Relaxed point defects in CsTaV2O8 (P21/m)

Each is one defect in a periodic cell, named by the atoms that it adds and removes. Nearby atoms may have rearranged, and its site needn't be the most stable one. Unless it was free, the lattice is the bulk crystal's, which may come from another functional.

N in place of one O atom (Cs8NO63Ta8V16, charge +1), loosely relaxed in r2SCAN:
96
Lattice="9.091 -5.6377 -0.0266 9.091 5.6377 -0.0266 4.583 0 16.0262" pbc="T T T"
O 11.183 -4.229 0.229
N 3.452 1.411 0.602
O 12.72 1.411 0.611
O 7.724 -1.378 0.707
O 7.724 4.198 0.708
V 6.095 -1.378 0.844
V 15.186 -1.443 0.818
O 11.277 -1.329 0.878
O 11.279 4.152 0.878
Cs 8.618 1.411 1.682
Cs 8.519 -4.227 1.786
O 5.655 -2.802 1.782
O 5.616 0.043 1.773
O 14.743 -0.021 1.758
O 5.62 2.772 1.772
Ta 13.593 1.409 2.426
V 11.394 -1.376 2.492
V 11.395 4.197 2.493
Ta 4.482 1.41 2.575
O 12.198 -2.85 2.993
O 3.102 0.037 3.021
O 12.227 0.054 3.027
O 12.233 2.771 3.026
O 9.723 -1.375 3.14
O 9.724 4.192 3.141
O 14.429 1.409 4.152
O 5.272 1.41 4.271
O 7.727 -2.844 4.549
O 16.822 0.03 4.52
V 8.688 -1.391 4.599
O 7.703 0.046 4.566
O 7.7 2.777 4.568
V 8.688 4.213 4.6
Ta 15.782 1.41 5.533
Ta 6.702 1.41 5.62
O 9.62 -1.394 5.924
O 9.619 4.215 5.925
Cs 11.498 -4.226 6.062
Cs 11.535 1.412 6.053
O 14.876 -2.835 6.599
O 5.784 0.015 6.622
O 14.888 0.025 6.578
O 14.887 2.792 6.58
O 17.318 1.409 6.842
O 8.192 1.409 6.935
O 12.596 4.217 7.15
O 12.596 -1.397 7.151
V 5.126 -1.42 7.381
V 14.217 -1.398 7.355
V 17.614 1.41 8.545
V 8.547 1.41 8.636
O 10.142 -4.228 8.801
O 10.17 1.409 8.816
O 5.457 -1.398 9.084
O 14.548 -1.419 9.058
O 7.829 -2.802 9.319
O 16.92 -0.015 9.294
O 7.888 -0.019 9.408
O 7.888 2.84 9.405
Cs 11.23 -1.425 9.864
Cs 11.232 4.241 9.865
O 13.111 1.409 10.045
O 13.062 -4.227 10.258
Ta 6.978 -1.431 10.399
Ta 16.07 -1.387 10.372
O 15.089 -2.779 11.433
O 15.018 -0.036 11.407
V 14.047 1.409 11.365
O 15.02 2.853 11.406
V 14.126 -4.228 11.479
O 5.993 -0.043 11.461
O 8.412 -1.534 11.708
O 17.505 -1.284 11.681
O 13.012 1.41 12.836
O 10.51 -0.049 12.851
O 19.755 -0.036 12.937
O 10.503 2.858 12.853
O 13.212 -4.227 13.044
O 10.655 -2.793 12.964
Ta 9.219 -1.493 13.436
Ta 18.31 -1.327 13.409
V 11.305 1.406 13.387
V 11.475 -4.231 13.527
O 17.046 -2.776 13.938
O 7.961 -0.037 13.963
O 17.096 0.012 14.11
O 17.089 2.811 14.112
Cs 14.122 -1.332 14.303
Cs 14.122 4.149 14.303
V 7.784 1.411 14.889
O 11.285 1.405 15.012
O 11.478 -4.231 15.143
V 16.614 1.41 15.071
O 14.982 1.407 15.194
O 19.068 -1.467 15.269
O 9.976 -1.356 15.295

N in place of one O atom (Cs8NO63Ta8V16, charge +3), loosely relaxed in r2SCAN:
96
Lattice="9.091 -5.6377 -0.0266 9.091 5.6377 -0.0266 4.583 0 16.0262" pbc="T T T"
O 2.549 1.375 0.195
O 12.632 1.422 0.588
V 15.185 -1.438 0.747
O 7.714 -1.336 0.694
N 3.685 1.427 0.668
O 7.723 4.19 0.689
V 6.084 -1.372 0.764
O 11.327 -1.512 0.912
O 11.319 4.345 0.909
O 14.705 -0.006 1.638
O 5.626 -2.803 1.666
O 5.555 0.058 1.678
O 5.606 2.775 1.714
Cs 8.512 -4.221 1.779
Cs 8.773 1.419 1.804
Ta 13.584 1.419 2.4
V 11.458 -1.435 2.53
V 11.455 4.281 2.528
Ta 4.626 1.425 2.754
O 12.222 0.058 2.978
O 12.244 2.802 2.977
O 12.339 -2.855 3.085
O 3.22 0.084 3.094
O 9.811 -1.488 3.196
O 9.808 4.305 3.196
O 14.453 1.411 4.079
O 5.508 1.398 4.351
O 16.811 0.022 4.538
O 7.72 -2.834 4.573
O 7.901 0.063 4.638
O 7.891 2.762 4.639
V 8.767 -1.445 4.665
V 8.762 4.268 4.663
Ta 15.766 1.41 5.531
Ta 6.933 1.409 5.753
O 9.677 -1.518 5.999
O 9.671 4.341 5.998
Cs 11.416 -4.229 6.083
Cs 11.535 1.412 6.163
O 14.832 0.032 6.547
O 14.83 2.784 6.549
O 15.068 -2.825 6.664
O 5.985 0.001 6.694
O 17.257 1.404 6.864
O 12.643 -1.535 7.024
O 12.644 4.357 7.017
O 8.394 1.411 7.05
V 5.147 -1.396 7.345
V 14.239 -1.424 7.32
V 17.529 1.408 8.572
V 8.528 1.407 8.796
O 10.049 -4.229 8.85
O 5.35 -1.443 9.083
O 14.45 -1.38 9.056
O 10.116 1.401 9.139
O 7.723 -2.811 9.342
O 16.818 -0.007 9.328
O 7.764 -0.024 9.46
O 7.777 2.844 9.462
Cs 11.229 4.304 9.75
Cs 11.233 -1.496 9.752
O 12.941 1.4 10.238
O 12.962 -4.234 10.318
Ta 6.838 -1.455 10.387
Ta 15.934 -1.37 10.365
V 14.063 -4.233 11.504
O 14.998 -2.772 11.46
O 5.902 -0.06 11.492
O 14.894 -0.035 11.482
V 13.923 1.403 11.517
O 14.896 2.84 11.475
O 8.301 -1.573 11.711
O 17.391 -1.255 11.698
O 10.43 -0.029 12.553
O 10.423 2.834 12.559
O 10.65 -2.796 12.833
O 19.746 -0.04 12.816
O 12.835 1.406 13.036
O 13.183 -4.23 13.104
V 11.086 1.403 13.183
Ta 9.217 -1.595 13.337
Ta 18.313 -1.235 13.322
V 11.448 -4.232 13.47
O 17.112 -2.849 13.93
O 8.031 0.017 13.949
O 17.094 -0.01 14.114
O 17.087 2.818 14.099
Cs 14.174 -1.433 14.333
Cs 14.178 4.242 14.329
V 8.51 1.405 14.761
O 10.346 1.399 14.786
O 11.347 -4.228 15.078
O 14.944 1.404 15.15
V 16.572 1.408 15.051
O 19.134 -1.517 15.152
O 10.047 -1.323 15.165

N in place of one O atom (Cs8NO63Ta8V16, atomic moments summing to 0.7 μB), loosely relaxed in r2SCAN:
96
Lattice="9.091 -5.6377 -0.0266 9.091 5.6377 -0.0266 4.583 0 16.0262" pbc="T T T"
N 3.604 1.408 0.602
O 12.744 1.41 0.617
O 7.787 -1.408 0.712
O 7.787 4.222 0.714
V 15.251 -1.417 0.843
V 6.16 -1.404 0.87
O 11.236 -1.368 0.889
O 11.229 4.181 0.89
Cs 8.627 -4.231 1.724
Cs 8.656 1.409 1.697
O 5.712 -2.819 1.817
O 5.716 0.023 1.812
O 14.803 -0.002 1.79
O 5.713 2.793 1.808
Ta 13.614 1.408 2.418
V 11.409 -1.397 2.499
Ta 4.532 1.408 2.494
V 11.408 4.213 2.499
O 12.237 -2.861 2.971
O 3.146 0.04 2.994
O 12.254 0.037 3.006
O 12.254 2.78 3.007
O 9.761 -1.397 3.206
O 9.762 4.214 3.212
O 14.411 1.409 4.17
O 5.3 1.41 4.257
O 16.822 0.033 4.548
O 7.728 -2.848 4.574
V 8.7 -1.404 4.644
O 7.725 0.038 4.586
O 7.723 2.786 4.588
V 8.699 4.226 4.648
Ta 15.766 1.411 5.542
Ta 6.682 1.41 5.597
O 9.608 -1.408 5.986
O 9.604 4.23 5.993
Cs 11.562 -4.226 6.071
Cs 11.567 1.412 6.07
O 14.872 -2.837 6.602
O 5.779 0.019 6.626
O 14.858 0.023 6.573
O 14.858 2.797 6.573
O 8.192 1.408 6.934
O 17.273 1.409 6.884
O 12.584 -1.41 7.187
O 12.584 4.23 7.189
V 5.121 -1.414 7.39
V 14.212 -1.403 7.363
V 8.553 1.41 8.623
V 17.633 1.41 8.575
O 10.171 -4.229 8.778
O 10.181 1.411 8.799
O 5.486 -1.413 9.077
O 14.574 -1.402 9.051
O 16.976 -0.018 9.349
O 7.887 -2.799 9.372
O 7.902 -0.019 9.4
O 7.9 2.841 9.396
Cs 11.195 -1.419 9.908
Cs 11.192 4.235 9.907
O 13.151 -4.232 10.001
O 13.16 1.408 9.969
Ta 6.995 -1.414 10.421
Ta 16.083 -1.405 10.394
V 14.066 -4.231 11.338
V 14.056 1.409 11.319
O 15.041 -2.787 11.393
O 5.949 -0.037 11.422
O 15.026 -0.036 11.393
O 15.032 2.849 11.389
O 17.463 -1.377 11.737
O 8.375 -1.445 11.763
O 12.986 1.414 12.749
O 13.016 -4.227 12.783
O 19.625 -0.046 12.946
O 10.522 -2.795 12.98
O 10.513 -0.049 12.952
O 10.495 2.847 12.956
V 11.334 1.404 13.448
V 11.356 -4.236 13.477
Ta 9.142 -1.417 13.527
Ta 18.232 -1.405 13.5
O 17.016 -2.783 14.089
O 7.94 -0.025 14.106
O 17.047 0.005 14.137
O 17.036 2.822 14.142
Cs 14.085 -1.39 14.26
Cs 14.086 4.205 14.26
V 7.452 1.41 15.029
O 11.508 -4.24 15.091
O 11.493 1.402 15.062
V 16.589 1.41 15.087
O 14.96 1.405 15.237
O 14.932 -4.236 15.302
O 10.001 -1.405 15.347
O 19.095 -1.419 15.319

N in place of one O atom (Cs8NO63Ta8V16, charge +2, atomic moments summing to 0.7 μB), loosely relaxed in r2SCAN:
96
Lattice="9.091 -5.6377 -0.0266 9.091 5.6377 -0.0266 4.583 0 16.0262" pbc="T T T"
O 2.426 1.408 0.063
N 3.616 1.41 0.611
O 12.683 1.411 0.609
O 7.754 -1.375 0.669
O 7.755 4.195 0.671
V 6.125 -1.388 0.787
V 15.216 -1.431 0.76
O 11.323 -1.392 0.901
O 11.324 4.213 0.901
O 5.667 -2.812 1.708
O 5.661 0.032 1.73
O 14.756 -0.007 1.681
O 5.663 2.786 1.731
Cs 8.589 -4.227 1.753
Cs 8.703 1.411 1.774
Ta 13.618 1.41 2.421
V 11.456 -1.409 2.515
V 11.456 4.23 2.515
Ta 4.591 1.41 2.625
O 12.296 -2.865 3.015
O 12.268 0.045 3.014
O 3.202 0.05 3.042
O 12.271 2.777 3.014
O 9.794 -1.424 3.181
O 9.794 4.24 3.181
O 14.472 1.409 4.115
O 5.413 1.409 4.29
O 16.845 0.031 4.533
O 7.747 -2.841 4.563
V 8.75 -1.42 4.641
O 7.822 0.054 4.624
O 7.815 2.772 4.627
V 8.75 4.243 4.641
Ta 15.798 1.411 5.535
Ta 6.809 1.411 5.683
O 9.673 -1.464 5.97
O 9.671 4.286 5.971
Cs 11.466 -4.226 6.075
Cs 11.483 1.414 6.115
O 14.963 -2.831 6.639
O 14.879 0.028 6.563
O 14.875 2.789 6.564
O 5.877 0.009 6.664
O 17.301 1.41 6.862
O 8.268 1.409 7.022
O 12.619 -1.447 7.063
O 12.619 4.271 7.062
V 14.226 -1.402 7.335
V 5.134 -1.416 7.361
V 17.554 1.411 8.573
V 8.493 1.41 8.749
O 10.075 -4.229 8.86
O 10.098 1.406 9.014
O 5.371 -1.448 9.092
O 14.464 -1.371 9.065
O 7.745 -2.809 9.338
O 16.83 0 9.315
O 7.774 -0.025 9.461
O 7.782 2.852 9.457
Cs 11.226 -1.461 9.793
Cs 11.225 4.276 9.791
O 13.012 -4.229 10.272
O 12.916 1.404 10.289
Ta 6.865 -1.461 10.407
Ta 15.958 -1.358 10.38
V 14.085 -4.229 11.484
O 15.023 -2.768 11.458
O 5.924 -0.058 11.49
O 14.895 -0.028 11.488
O 14.898 2.838 11.483
V 13.913 1.406 11.557
O 8.319 -1.593 11.717
O 17.413 -1.224 11.689
O 10.442 -0.028 12.59
O 10.439 2.84 12.589
O 19.749 -0.039 12.849
O 10.648 -2.79 12.876
O 13.181 -4.224 13.06
O 12.842 1.41 13.081
V 11.078 1.407 13.245
Ta 9.204 -1.57 13.379
Ta 18.297 -1.25 13.351
V 11.452 -4.23 13.479
O 17.12 -2.808 13.913
O 8.03 -0.009 13.938
O 17.091 0.009 14.116
O 17.082 2.813 14.118
Cs 14.234 -1.475 14.358
Cs 14.233 4.29 14.358
V 8.427 1.41 14.785
O 10.315 1.408 14.819
O 11.406 -4.231 15.092
V 16.588 1.41 15.084
O 19.135 -1.48 15.178
O 10.042 -1.342 15.205
O 14.96 1.406 15.198
